Relaxed structures from a DFT study of an ordered monolayer of the silanetriol C10H7F17O3Si (O-H* + R-Si(OH)3 → O-Si(OH)2R* + H2O, R = 1H,1H,2H,2H-perfluorodecyl) on α-cristobalite SiO2(101) with 4.9 single silanols per nm²; 2.45 molecules per nm², 1 per cell

They can include metastable forms, forms that only their symmetry keeps from distorting, and reference structures, such as a clean host or a free molecule. Many lattices were held, and may come from another functional. Learned potentials proposed many of the starting structures, and made any amorphous part.

A slab (10 C, 17 F, 9 H, 18 O and 9 Si atoms), relaxed in rev-vdW-DF2 with the first 10 atoms held:
63
Lattice="3.7273 -3.173 0 5.4021 6.3459 0 0 0 42" pbc="T T F"
H 7.08 2.814 1
H 1.73 0.184 1.474
O 5.86 1.102 2.332
Si 6.589 2.542 2.355
Si 2.254 0.294 2.843
O 5.539 3.691 2.774
O 3.727 -0.357 2.898
Si 5.232 0.017 3.345
O 2.383 1.84 3.29
O 7.806 2.577 3.414
O 1.289 -0.496 3.896
Si 5.38 4.89 3.867
O 5.247 0.627 4.855
O 5.182 4.305 5.369
Si 4.65 0.519 6.36
O 3.837 -0.877 6.541
O 3.654 1.779 6.614
Si 5.779 4.538 6.868
O 7.228 3.816 7.017
O 0.564 -0.228 7.224
Si 3.336 -2.104 7.467
O 5.858 0.592 7.454
Si 3.448 2.873 7.811
O 4.734 3.873 7.921
O 3.392 -1.638 9.047
O 3.261 2.117 9.221
H 3.215 -2.308 9.739
H 3.84 -0.292 10.214
H 6.322 2.268 10.216
H 5.469 3.803 10.488
Si 3.937 1.931 10.721
O 4.172 0.306 10.925
C 5.591 2.776 10.871
H 5.735 -0.371 11.574
F 8.344 3.224 11.62
O 2.952 2.622 11.818
F 1.639 -1.366 11.983
C 6.095 2.82 12.321
C 7.312 3.709 12.441
H 6.37 1.816 12.685
H 5.322 3.226 12.993
F 4.619 -1.788 13.272
F 3.11 -0.257 13.838
C 7.863 3.808 13.9
C 3.601 -1.493 14.133
F 8.317 2.563 14.252
F 6.809 4.129 14.712
F 2.533 2.762 14.959
C 4.204 -1.462 15.588
F 4.58 0.902 15.571
C 5.215 -0.278 15.828
F 1.121 0.529 15.803
F 3.194 -1.341 16.5
F 6.77 1.932 16.7
F 4.391 3.364 16.936
C 5.786 -0.189 17.289
C 7.002 0.799 17.424
F 2.469 1.752 17.701
F 4.789 0.236 18.12
C 7.307 1.241 18.893
F 4.771 5.053 18.915
F 6.36 2.087 19.352
F 3.645 3.339 19.711

A slab (4 H, 16 O and 8 Si atoms), relaxed in rev-vdW-DF2 with the first 10 atoms held:
28
Lattice="3.7273 -3.173 0 5.4021 6.3459 0 0 0 42" pbc="T T F"
H 7.08 2.814 1
H 1.73 0.184 1.474
O 5.86 1.102 2.332
Si 6.589 2.542 2.355
Si 2.254 0.294 2.843
O 5.539 3.691 2.774
O 3.727 -0.357 2.898
Si 5.232 0.017 3.345
O 2.383 1.84 3.29
O 7.806 2.577 3.414
O 1.287 -0.498 3.894
Si 5.378 4.887 3.879
O 5.243 0.668 4.836
O 5.178 4.311 5.391
O 3.752 -0.988 6.27
Si 4.542 0.441 6.279
O 3.514 1.663 6.592
Si 5.644 4.527 6.945
O 7.116 3.896 7.216
O 0.39 -0.241 7.316
Si 3.267 -2.033 7.439
O 5.694 0.483 7.435
Si 3.285 2.761 7.783
O 4.571 3.754 7.901
O 3.512 -1.326 8.904
H 4.434 -1.368 9.24
O 2.904 1.995 9.187
H 3.28 1.106 9.341

A slab (10 C, 17 F, 9 H, 18 O and 9 Si atoms), relaxed in rev-vdW-DF2 with the first 10 atoms held:
63
Lattice="3.7273 -3.173 0 5.4021 6.3459 0 0 0 42" pbc="T T F"
H 7.08 2.814 1
H 1.73 0.184 1.474
O 5.86 1.102 2.332
Si 6.589 2.542 2.355
Si 2.254 0.294 2.843
O 5.539 3.691 2.774
O 3.727 -0.357 2.898
Si 5.232 0.017 3.345
O 2.383 1.84 3.29
O 7.806 2.577 3.414
O 1.287 -0.497 3.895
Si 5.378 4.887 3.869
O 5.249 0.658 4.845
O 5.182 4.278 5.364
Si 4.674 0.446 6.349
O 3.917 -0.99 6.42
O 3.632 1.642 6.719
Si 5.816 4.468 6.856
O 7.276 3.764 6.963
O 0.607 -0.307 7.234
Si 3.389 -2.166 7.421
O 5.896 0.539 7.426
Si 3.467 2.82 7.834
O 4.794 3.76 7.911
O 3.515 -1.764 8.992
O 3.23 2.182 9.299
H 3.036 -1.007 9.403
O 2.734 0.106 10.775
Si 2.917 1.778 10.838
H 4.442 -0.675 11.107
H 2.055 -0.264 11.371
H 5.282 1.934 11.35
O 5.34 -0.692 11.506
H 4.455 4.373 11.534
C 4.374 2.203 11.916
F 6.833 3.704 12.33
C 4.451 3.665 12.38
F 0.498 -0.145 12.776
H 4.355 1.535 12.793
H 3.596 3.922 13.026
C 5.733 3.877 13.166
C 5.877 5.288 13.815
F 2.85 -1.021 13.919
F 5.84 2.941 14.172
F 1.922 1.53 14.296
F 4.77 5.52 14.573
C 1.746 -0.811 14.704
C 1.866 0.632 15.322
F 4.243 0.614 15.478
F 7.137 4.634 15.724
F 3.317 3.197 15.825
F 0.756 0.87 16.077
C 3.13 0.849 16.234
C 3.262 2.293 16.847
F 5.647 2.293 17.003
F 3.077 -0.043 17.263
F 4.707 4.896 17.444
F 5.888 -0.631 17.614
C 4.525 2.507 17.749
C 4.67 3.931 18.387
F 4.491 1.617 18.783
F 5.833 3.96 19.077
F 3.655 4.186 19.24

A slab (10 C, 17 F, 9 H, 18 O and 9 Si atoms), relaxed in rev-vdW-DF2 with the first 10 atoms held:
63
Lattice="3.7273 -3.173 0 5.4021 6.3459 0 0 0 42" pbc="T T F"
H 7.08 2.814 1
H 1.73 0.184 1.474
O 5.86 1.102 2.332
Si 6.589 2.542 2.355
Si 2.254 0.294 2.843
O 5.539 3.691 2.774
O 3.727 -0.357 2.898
Si 5.232 0.017 3.345
O 2.383 1.84 3.29
O 7.806 2.577 3.414
O 1.289 -0.5 3.896
Si 5.376 4.89 3.864
O 5.279 0.623 4.862
O 5.152 4.294 5.358
Si 4.732 0.413 6.375
O 3.928 -0.986 6.481
O 3.739 1.645 6.747
Si 5.834 4.5 6.824
O 7.274 3.748 6.862
O 0.611 -0.281 7.22
Si 3.346 -2.171 7.433
O 5.936 0.44 7.478
Si 3.56 2.808 7.868
O 4.846 3.803 7.918
O 3.143 -1.795 8.996
O 3.44 2.175 9.382
H 3.646 -1.12 9.519
H 6.377 2.935 9.603
O 6.156 2.063 9.977
H 5.514 -0.369 10.216
O 4.637 0.017 10.454
Si 4.627 1.677 10.454
H 4.428 4.529 11.297
H 5.94 3.823 11.934
C 4.228 2.479 12.086
C 4.852 3.891 12.092
H 3.138 2.525 12.256
F 3.19 -2.704 12.581
H 4.653 1.876 12.903
F 1.311 -0.61 13.162
C 4.637 4.6 13.412
C 5.407 5.962 13.512
F 7.015 1.695 13.603
F 4 -0.619 14.14
F 5.034 3.8 14.455
F 2.092 1.413 14.69
C 3.709 -2.864 14.919
C 4.518 -1.517 15.03
F 7.808 3.731 15.237
F 4.816 1.361 15.727
F 5.907 5.788 15.832
F 2.893 3.376 16.3
C 4.496 -0.881 16.475
C 5.316 0.453 16.613
F 3.199 -0.622 16.811
F 5.8 3.334 17.309
F 1.28 1.388 17.356
C 5.28 1.099 18.043
F 7.469 2.108 18.046
C 6.156 2.388 18.201
F 3.996 1.444 18.345
F 5.724 0.2 18.968
F 5.966 2.876 19.449

A slab (4 H, 16 O and 8 Si atoms), relaxed in rev-vdW-DF2 with the first 10 atoms held:
28
Lattice="3.7273 -3.173 0 5.4021 6.3459 0 0 0 42" pbc="T T F"
H 7.08 2.814 1
H 1.73 0.184 1.474
O 5.86 1.102 2.332
Si 6.589 2.542 2.355
Si 2.254 0.294 2.843
O 5.539 3.691 2.774
O 3.727 -0.357 2.898
Si 5.232 0.017 3.345
O 2.383 1.84 3.29
O 7.806 2.577 3.414
O 1.287 -0.498 3.895
Si 5.378 4.887 3.88
O 5.245 0.669 4.835
O 5.175 4.313 5.393
O 3.774 -1.01 6.262
Si 4.549 0.428 6.277
O 3.506 1.637 6.597
Si 5.643 4.516 6.948
O 7.12 3.891 7.207
O 0.383 -0.256 7.337
Si 3.27 -2.04 7.437
O 5.706 0.478 7.428
Si 3.285 2.742 7.783
O 4.58 3.723 7.9
O 3.509 -1.314 8.895
H 4.431 -1.349 9.234
O 2.892 1.979 9.187
H 3.232 1.072 9.324
